Relaxed crystal structures

Sc3CSb (Pm-3m), relaxed in r2SCAN+rVV10:
{"group": "Pm-3m", "cell": {"a": 4.501}, "sites": [["Sc", "3c", 0, 0.5, 0.5], ["C", "1b", 0.5, 0.5, 0.5], ["Sb", "1a", 0, 0, 0]]}

La3CTe (Pm-3m), relaxed in r2SCAN+rVV10:
{"group": "Pm-3m", "cell": {"a": 5.148}, "sites": [["La", "3c", 0, 0.5, 0.5], ["C", "1b", 0.5, 0.5, 0.5], ["Te", "1a", 0, 0, 0]]}

La3CSb (Pm-3m), relaxed in r2SCAN+rVV10:
{"group": "Pm-3m", "cell": {"a": 5.165}, "sites": [["La", "3c", 0, 0.5, 0.5], ["C", "1b", 0.5, 0.5, 0.5], ["Sb", "1a", 0, 0, 0]]}

La3CBi (Pm-3m), relaxed in r2SCAN+rVV10:
{"group": "Pm-3m", "cell": {"a": 5.199}, "sites": [["La", "3c", 0, 0.5, 0.5], ["C", "1b", 0.5, 0.5, 0.5], ["Bi", "1a", 0, 0, 0]]}

Ac3SnC (Pm-3m), relaxed in r2SCAN+rVV10:
{"group": "Pm-3m", "cell": {"a": 5.427}, "sites": [["Ac", "3c", 0, 0.5, 0.5], ["C", "1b", 0.5, 0.5, 0.5], ["Sn", "1a", 0, 0, 0]]}

Y3CTe (Pm-3m), relaxed in r2SCAN+rVV10:
{"group": "Pm-3m", "cell": {"a": 4.861}, "sites": [["Y", "3c", 0, 0.5, 0.5], ["C", "1b", 0.5, 0.5, 0.5], ["Te", "1a", 0, 0, 0]]}

Ce3CBi (Pm-3m), relaxed in r2SCAN+rVV10:
{"group": "Pm-3m", "cell": {"a": 5.02}, "sites": [["Ce", "3c", 0, 0.5, 0.5], ["C", "1b", 0.5, 0.5, 0.5], ["Bi", "1a", 0, 0, 0]]}

La3GeC (Pm-3m), relaxed in r2SCAN+rVV10:
{"group": "Pm-3m", "cell": {"a": 5.122}, "sites": [["La", "3c", 0, 0.5, 0.5], ["C", "1b", 0.5, 0.5, 0.5], ["Ge", "1a", 0, 0, 0]]}

La3CBi (P4/mbm), no spin, relaxed in r2SCAN+rVV10:
{"group": "P4/mbm", "cell": {"a": 7.341, "c": 5.22}, "sites": [["C", "2a", 0, 0, 0], ["La", "2b", 0, 0, 0.5], ["La", "4g", 0.2305, 0.7305, 0], ["Bi", "2c", 0, 0.5, 0.5]]}
